Relaxed structures from a DFT study of one Ag atom on free-standing monolayer h-BN with a four-atom hole (one N and its three neighbours) whose 6 rim atoms each carry one H

They can include metastable forms and reference structures, such as a clean host or a free molecule. Learned potentials proposed many of the starting structures, and made any amorphous part.

A slab (B33H6N35), relaxed in r2SCAN+rVV10:
74
Lattice="14.9964 0 0 -7.4982 12.9873 0 0 0 14" pbc="T T F"
N -1.256 6.508 6.435
N 1.248 6.5 6.419
B -2.505 7.219 6.441
B -0.003 7.219 6.394
B 2.497 7.21 6.44
N 2.488 8.647 6.432
N -2.496 8.655 6.419
N -0.002 8.658 6.356
B -1.248 9.379 6.393
B 1.245 9.377 6.392
N -1.237 10.82 6.434
N 1.242 10.82 6.417
B 0.003 11.546 6.44
N 7.502 0.001 6.498
H 13.304 0.368 6.524
H 1.162 1.281 6.529
B 1.252 5.069 6.535
N 3.746 6.488 6.498
N 11.242 6.498 6.499
B -3.737 9.367 6.533
H 8.024 11.34 6.523
B 2.48 11.539 6.532
B 6.257 0.723 6.557
B 8.747 0.723 6.567
N 6.248 2.165 6.601
N 8.751 2.166 6.595
B 4.994 2.881 6.645
B 7.499 2.887 6.589
B 10.002 2.886 6.645
N 2.499 4.338 6.612
N 4.996 4.325 6.595
N 7.496 4.329 6.593
N 9.994 4.331 6.601
N -2.508 4.35 6.613
N -0.007 4.386 6.625
B 3.748 5.05 6.568
B 6.246 5.048 6.589
B -1.261 5.08 6.564
B 8.744 5.053 6.589
B 11.239 5.059 6.557
N 6.246 6.492 6.599
N 8.743 6.497 6.594
B 4.993 7.206 6.555
B 7.494 7.221 6.643
B 9.995 7.215 6.567
N 4.983 8.642 6.609
N -4.993 8.653 6.61
B 3.727 9.357 6.56
N -3.699 10.799 6.622
N 3.701 10.79 6.619
B -2.471 11.539 6.563
N -2.48 12.983 6.612
N 2.489 12.984 6.609
B 11.238 0.715 6.693
N 1.213 2.263 6.724
B 2.495 2.896 6.697
N 7.491 8.667 6.75
B 8.756 9.377 6.693
N -6.148 10.804 6.719
N 4.93 12.909 6.718
N 3.743 2.156 6.754
N 11.256 2.165 6.752
B -0.01 2.976 6.847
B -4.918 11.507 6.844
B 4.924 11.492 6.841
B 3.788 0.71 6.855
B 12.485 2.927 6.855
B 6.216 9.351 6.851
N -1.244 2.337 7.169
N 6.093 10.744 7.164
N -4.855 12.894 7.168
H 1.865 0.324 7.644
H 13.779 1.454 7.644
H 6.844 11.209 7.639

A slab (B33H6N35), relaxed in r2SCAN+rVV10:
74
Lattice="14.9964 0 0 -7.4982 12.9873 0 0 0 14" pbc="T T F"
B -0.001 7.22 6.436
N -0.002 8.658 6.404
B -1.248 9.377 6.436
B 1.244 9.378 6.436
N 7.492 0.001 6.528
H 1.692 0.368 6.465
H 13.829 1.284 6.467
N -1.252 6.502 6.456
N 1.253 6.508 6.473
N 3.751 6.498 6.526
N 11.247 6.489 6.527
B -2.5 7.211 6.477
B 2.501 7.218 6.477
N -2.491 8.647 6.473
N 2.491 8.654 6.456
N -1.245 10.819 6.456
N 1.233 10.82 6.474
H 6.968 11.336 6.466
B -0.006 11.546 6.478
B 6.247 0.723 6.587
B 8.737 0.723 6.579
N 6.243 2.166 6.609
N 8.745 2.165 6.617
B 7.494 2.887 6.605
N -2.503 4.339 6.624
N 2.504 4.349 6.627
N 4.998 4.33 6.615
N 7.496 4.329 6.607
N 9.997 4.325 6.61
N 0.003 4.386 6.635
B 8.747 5.048 6.605
B -1.256 5.07 6.555
B 1.258 5.079 6.586
B 3.753 5.059 6.576
B 6.249 5.052 6.604
B 11.244 5.05 6.588
N 6.25 6.497 6.608
N 8.746 6.492 6.615
B 4.998 7.214 6.586
B 10 7.206 6.577
N -4.986 8.643 6.627
N 4.989 8.652 6.622
B -3.731 9.357 6.585
B 3.733 9.367 6.554
N -3.705 10.791 6.634
N 3.696 10.799 6.635
B -2.483 11.539 6.554
B 2.468 11.538 6.587
N -2.492 12.984 6.622
N 2.477 12.983 6.629
B 3.755 0.715 6.682
N 3.737 2.164 6.746
N 11.251 2.156 6.748
N -1.217 2.261 6.683
B 4.991 2.885 6.652
B 10 2.881 6.654
B 12.498 2.896 6.684
B 7.499 7.221 6.652
N 7.501 8.668 6.745
B 6.237 9.377 6.682
N 6.146 10.804 6.682
N -4.934 12.91 6.681
B 11.209 0.71 6.85
B 2.506 2.924 6.848
B 0.006 2.972 6.826
B 8.774 9.354 6.847
B -4.93 11.495 6.825
B 4.919 11.508 6.826
N 1.237 2.328 7.142
N -6.104 10.751 7.141
N 4.862 12.896 7.143
H 13.15 0.33 7.596
H 1.207 1.434 7.596
H 8.134 11.224 7.595

A slab (B33H6N35), relaxed in r2SCAN+rVV10:
74
Lattice="14.9964 0 0 -7.4982 12.9873 0 0 0 14" pbc="T T F"
H 13.728 1.402 5.721
H 1.283 1.295 6.112
N -1.259 2.329 6.111
N 1.258 2.27 6.365
B 0.002 2.963 6.367
B 12.482 2.923 6.492
N 11.251 2.167 6.662
N -2.511 4.348 6.731
N -0.005 4.362 6.703
B 11.233 0.723 6.821
B 2.493 2.893 6.762
B 9.995 2.885 6.799
B -1.259 5.068 6.78
H 7.036 11.276 6.828
N 2.484 12.985 6.848
B 8.735 0.719 6.868
N 8.741 2.164 6.871
N 2.492 4.332 6.895
N 9.989 4.329 6.881
B 1.245 5.06 6.86
B 11.238 5.054 6.882
N -1.257 6.499 6.929
B 2.481 11.54 6.946
N -0.011 12.984 6.931
B 6.239 0.716 7.001
N 3.717 2.147 7.004
N 6.235 2.16 6.997
B 4.977 2.875 7.007
B 7.489 2.882 6.957
N 4.987 4.321 7.021
N 7.49 4.325 7.011
B 3.739 5.046 7.019
B 8.741 5.047 7.013
N 1.243 6.495 6.975
N 11.241 6.491 7.014
B -2.505 7.213 7.014
B -0.006 7.216 6.973
B 2.491 7.21 7.048
N -0.006 8.656 7.014
B 1.242 9.376 7.014
N 1.236 10.819 6.974
N 3.716 10.804 7.009
N 6.178 10.785 7.013
B -0.01 11.541 6.977
B 4.959 11.521 7.003
N 4.932 12.946 6.987
B 6.24 5.045 7.064
N 3.74 6.486 7.092
N 8.743 6.487 7.145
B 9.995 7.206 7.144
N 2.488 8.649 7.052
N -2.499 8.65 7.1
B -1.253 9.375 7.054
B 3.735 9.366 7.075
N -1.253 10.818 7.051
N -2.502 12.981 7.121
H 13.286 0.454 7.166
B 3.75 0.715 7.247
N 6.244 6.489 7.151
B 4.99 7.206 7.154
B 7.495 7.215 7.222
N 4.988 8.647 7.172
B -3.74 9.364 7.244
B 6.242 9.367 7.191
B -2.495 11.537 7.161
N 10.007 8.64 7.293
N -3.725 10.804 7.316
N 7.5 8.661 7.354
B 8.771 9.35 7.524
B -4.935 11.51 7.643
N -4.907 12.945 7.639
H 1.757 0.467 7.885
N -6.115 10.737 7.898
H 8.071 11.195 8.279

A slab (B33H6N35), relaxed in r2SCAN+rVV10:
74
Lattice="14.9964 0 0 -7.4982 12.9873 0 0 0 14" pbc="T T F"
H 8.075 11.192 5.722
H 1.759 0.466 6.121
N -6.113 10.736 6.108
B -4.934 11.51 6.366
N -4.906 12.944 6.37
B 8.771 9.35 6.486
N -4.99 8.64 6.721
N 7.501 8.661 6.654
N -3.724 10.804 6.697
H 13.284 0.456 6.827
B 3.75 0.715 6.764
B 7.495 7.215 6.791
N 4.988 8.647 6.836
B -3.74 9.364 6.769
B 6.242 9.368 6.813
N 3.74 6.487 6.921
N 6.244 6.49 6.862
N 8.742 6.488 6.87
B 4.99 7.207 6.857
B 9.995 7.206 6.87
N -2.499 8.65 6.914
B 3.735 9.367 6.931
B -2.495 11.537 6.852
N -2.502 12.981 6.891
B 6.239 0.717 7.011
N 3.717 2.147 7.007
N 6.235 2.16 7.016
B 4.977 2.875 7.006
N 4.987 4.321 6.993
N 7.49 4.325 7.003
B 3.739 5.046 6.995
B 6.24 5.046 6.951
B 8.74 5.047 7.002
N 1.243 6.495 7.037
N 11.241 6.491 7.001
B -2.505 7.213 6.999
B -0.006 7.216 7.039
B 2.491 7.21 6.964
N 2.488 8.65 6.957
N -0.006 8.656 6.996
B -1.253 9.375 6.957
B 1.242 9.376 6.995
N -1.253 10.818 6.961
N 1.236 10.819 7.033
N 3.716 10.805 6.994
N 6.178 10.786 6.983
B -0.01 11.541 7.032
B 4.958 11.522 6.994
N 4.931 12.947 7.007
B 8.735 0.72 7.141
N 8.741 2.164 7.14
B 7.488 2.883 7.056
N 2.492 4.332 7.118
N 9.989 4.329 7.133
B 11.238 5.055 7.131
N -1.257 6.499 7.084
B 2.48 11.541 7.059
N -0.011 12.984 7.079
B 11.233 0.724 7.181
B 2.493 2.892 7.249
B 9.995 2.885 7.211
B -1.26 5.068 7.232
B 1.245 5.06 7.153
H 7.035 11.278 7.166
N 2.484 12.985 7.157
N 11.251 2.167 7.344
N -2.512 4.348 7.281
N -0.005 4.362 7.308
B 12.482 2.922 7.515
N 1.258 2.269 7.643
B 0.002 2.962 7.641
H 1.282 1.294 7.894
N -1.259 2.327 7.894
H 13.728 1.397 8.278

A slab (B33H6N35), relaxed in r2SCAN+rVV10:
74
Lattice="14.9964 0 0 -7.4982 12.9873 0 0 0 14" pbc="T T F"
H 1.846 0.396 5.722
H 7.976 11.228 6.114
N -4.854 12.911 6.112
N -6.164 10.761 6.367
B -4.936 11.503 6.369
B 3.786 0.715 6.494
N 5.018 0 6.733
N 3.747 2.159 6.664
N -3.721 10.809 6.706
H 13.743 1.255 6.826
B 2.505 2.896 6.822
B 4.996 2.887 6.802
B 8.754 9.381 6.764
B -2.482 11.543 6.782
B 6.254 0.727 6.884
N 6.25 2.171 6.883
N 2.502 4.343 6.851
N 4.999 4.334 6.874
B 1.253 5.067 6.948
B 3.751 5.061 6.871
N 3.749 6.504 6.935
N -4.995 8.662 6.897
B -3.741 9.378 6.862
N -1.244 10.825 6.931
N 7.496 0.006 7.016
N -1.25 2.243 7.011
N 1.244 2.242 6.987
B -0.003 2.931 7.002
B 7.496 2.893 7.015
N 7.496 4.337 7.014
N -0.002 4.366 7.01
B 6.247 5.059 6.96
N 1.25 6.507 6.978
N 6.249 6.506 7
N 8.744 6.506 7.023
B -0.002 7.223 7.017
B 2.499 7.224 6.981
B 4.997 7.225 7.004
B 7.496 7.238 7.01
B 9.996 7.225 7.02
N -2.497 8.662 6.978
N -0.002 8.663 7.018
N 7.496 8.693 7.006
B -1.249 9.384 6.976
B -0.002 11.55 7.016
B 8.738 0.727 7.145
N 8.742 2.171 7.145
B -1.257 5.068 7.076
B 8.745 5.06 7.066
N -3.754 6.504 7.093
N -1.254 6.507 7.054
B -2.503 7.224 7.05
N 2.494 8.662 7.053
N 4.992 8.662 7.123
B 1.245 9.384 7.057
N 1.24 10.825 7.101
H 1.246 1.253 7.165
B 9.996 2.888 7.222
B 12.487 2.897 7.19
N -2.506 4.343 7.171
N 9.993 4.334 7.152
B 11.241 5.062 7.155
B 3.738 9.378 7.162
B 6.24 9.381 7.249
B 2.479 11.543 7.245
N 9.975 0 7.292
N 3.718 10.81 7.317
N 11.246 2.16 7.353
B 11.208 0.715 7.523
N 6.163 10.763 7.641
B 4.935 11.504 7.644
H 7.021 11.231 7.887
N 4.855 12.913 7.897
H 13.155 0.399 8.278

A slab (AgB33H6N35, net moment 1 μB), relaxed in r2SCAN+rVV10:
75
Lattice="14.9964 0 0 -7.4982 12.9873 0 0 0 14" pbc="T T F"
Ag 0.023 0.009 5.465
H 13.131 0.313 7.229
H 1.202 1.457 7.238
H 8.156 11.218 7.234
N 1.24 2.34 7.72
N -6.095 10.742 7.715
N 4.849 12.894 7.712
B 11.204 0.711 8.02
B 2.509 2.929 8.026
B 0.007 2.98 8.034
B 8.777 9.349 8.021
B -4.924 11.49 8.026
B 4.912 11.506 8.026
N 3.739 2.166 8.118
N 11.249 2.157 8.116
N -1.217 2.264 8.14
N 7.502 8.666 8.117
N 6.143 10.803 8.135
N -4.931 12.909 8.135
B 3.756 0.716 8.169
B 4.992 2.886 8.227
B 9.999 2.882 8.226
B 12.497 2.897 8.173
B 7.499 7.221 8.227
B 6.237 9.376 8.17
H 1.689 0.364 8.329
B 6.247 0.724 8.304
B 8.736 0.724 8.318
H 13.834 1.281 8.325
N 6.243 2.167 8.275
N 8.744 2.166 8.271
B 7.494 2.888 8.282
N -2.502 4.339 8.266
N 4.999 4.331 8.275
N 7.497 4.33 8.278
N 9.997 4.325 8.277
N 0.004 4.388 8.263
N 2.506 4.351 8.271
B 8.747 5.048 8.283
B -1.256 5.07 8.35
B 1.259 5.08 8.325
B 3.755 5.06 8.324
B 6.249 5.053 8.284
B 11.245 5.05 8.309
N 6.25 6.497 8.278
N 8.747 6.492 8.273
B 4.999 7.215 8.308
B 10 7.205 8.321
N -4.985 8.641 8.266
N 4.99 8.653 8.262
B -3.73 9.356 8.318
B 3.733 9.367 8.344
N -3.702 10.789 8.253
N 3.694 10.798 8.254
H 6.966 11.344 8.325
B -2.482 11.539 8.341
B 2.467 11.539 8.317
N -2.492 12.984 8.258
N 2.475 12.984 8.264
N 7.491 0.002 8.378
N 3.752 6.498 8.384
N 11.247 6.488 8.382
B -2.5 7.21 8.445
B 2.502 7.219 8.446
B -0.006 11.547 8.44
N -1.252 6.501 8.47
N 1.253 6.508 8.457
B -0.001 7.22 8.498
N -2.491 8.647 8.452
N -0.002 8.659 8.535
N 2.493 8.655 8.467
B -1.248 9.378 8.494
B 1.244 9.379 8.494
N -1.245 10.821 8.464
N 1.233 10.821 8.45

A slab (AgB33H6N35, net moment 1 μB), relaxed in r2SCAN+rVV10:
75
Lattice="14.9964 0 0 -7.4982 12.9873 0 0 0 14" pbc="T T F"
H 1.263 1.372 5.422
H 13.702 1.271 5.814
N 1.252 2.314 5.777
N -1.271 2.253 6.039
B -0.012 2.949 6.033
B 2.509 2.909 6.167
N 3.736 2.152 6.343
B 12.488 2.878 6.443
N -0.005 4.349 6.364
N 2.502 4.334 6.4
B 1.251 5.055 6.445
B 3.752 0.707 6.498
B 6.251 0.704 6.539
B 4.992 2.87 6.482
B -1.257 5.047 6.527
N -2.494 12.969 6.515
N 6.245 2.149 6.55
B 7.497 2.867 6.641
N 4.997 4.314 6.565
N 12.493 4.317 6.568
B 3.75 5.041 6.56
N -1.254 6.48 6.64
N 1.247 6.484 6.594
B -0.004 7.201 6.638
N -1.246 10.803 6.635
H 7.949 11.27 6.567
B -2.491 11.524 6.611
B -0.001 11.526 6.641
N 0.001 12.969 6.599
B 8.748 0.701 6.674
N 8.751 2.145 6.679
N 11.269 2.132 6.692
B 10.008 2.86 6.694
N 7.496 4.31 6.7
N 9.999 4.306 6.707
B 6.246 5.033 6.701
B 11.245 5.032 6.698
N 3.746 6.476 6.692
B -2.502 7.195 6.718
B 2.496 7.198 6.685
N -2.498 8.634 6.719
N -0.004 8.64 6.677
B -3.747 9.351 6.749
B -1.252 9.361 6.677
B 1.243 9.36 6.719
N -6.189 10.771 6.724
N -3.726 10.788 6.678
N 1.242 10.802 6.714
B -4.968 11.504 6.691
N -4.942 12.929 6.666
B 8.746 5.031 6.753
N 6.243 6.472 6.835
N 8.742 6.474 6.841
N 11.246 6.472 6.768
B 4.991 7.192 6.83
B 9.996 7.192 6.838
N 2.489 8.635 6.769
B 2.484 11.521 6.83
N 2.491 12.965 6.793
H 1.704 0.427 6.897
B 11.236 0.697 6.932
B 7.491 7.201 6.917
N 9.998 8.632 6.855
B 3.73 9.348 6.921
B 8.743 9.354 6.892
N 4.979 8.625 6.978
N 3.713 10.787 6.99
N 7.485 8.646 7.057
B 6.214 9.336 7.223
B 4.92 11.492 7.333
N 4.892 12.926 7.328
H 13.221 0.439 7.621
N 6.097 10.72 7.603
H 6.896 11.184 8.003
Ag 0.202 1.881 8.578

A slab (B33H6N35), relaxed in r2SCAN+rVV10:
74
Lattice="14.9964 0 0 -7.4982 12.9873 0 0 0 14" pbc="T T F"
H 1.265 1.386 5.723
H 13.712 1.279 6.117
N 1.256 2.313 6.113
N -1.26 2.255 6.369
B -0.004 2.947 6.371
B 2.512 2.908 6.493
N 3.744 2.151 6.662
N 0.003 4.347 6.707
N 2.509 4.332 6.731
B 3.761 0.708 6.822
B 4.999 2.87 6.798
B 12.501 2.877 6.765
B 1.257 5.053 6.781
H 7.959 11.262 6.824
N -2.486 12.969 6.849
B 6.259 0.704 6.869
N 6.253 2.149 6.87
N 5.005 4.314 6.877
N 12.502 4.317 6.897
B -1.247 5.045 6.862
B 3.757 5.039 6.88
N 1.255 6.484 6.93
B -2.483 11.525 6.947
N 0.009 12.969 6.934
B 8.756 0.701 7.004
N 8.759 2.145 6.998
N 11.277 2.132 7.008
B 7.506 2.867 6.956
B 10.017 2.859 7.008
N 7.504 4.31 7.007
N 10.007 4.306 7.019
B 6.254 5.032 7.008
B 11.255 5.031 7.018
N -1.245 6.48 6.976
N 3.753 6.475 7.012
B -2.493 7.194 7.047
B 0.004 7.2 6.975
B 2.503 7.197 7.014
N 0.004 8.64 7.016
B -1.244 9.361 7.014
N -6.181 10.77 7.009
N -3.718 10.789 7.008
N -1.238 10.803 6.976
B -4.961 11.506 7.002
B 0.007 11.526 6.98
N -4.934 12.931 6.99
B 8.755 5.03 7.06
N 6.252 6.472 7.138
N 8.75 6.474 7.145
N 11.254 6.471 7.089
B 4.999 7.191 7.14
B 10.004 7.191 7.149
N -2.49 8.634 7.05
N 2.497 8.635 7.1
B -3.738 9.351 7.073
B 1.251 9.36 7.056
N 1.25 10.802 7.054
N 2.499 12.966 7.125
H 1.709 0.441 7.167
B 7.499 7.2 7.215
N 10.006 8.632 7.166
B 3.738 9.349 7.244
B 8.752 9.352 7.186
B 2.492 11.522 7.164
B 11.245 0.699 7.252
N 4.988 8.625 7.289
N 7.494 8.646 7.348
N 3.722 10.788 7.318
B 6.224 9.335 7.52
B 4.933 11.495 7.646
N 4.905 12.929 7.644
H 13.237 0.451 7.89
N 6.113 10.721 7.897
H 6.925 11.177 8.277
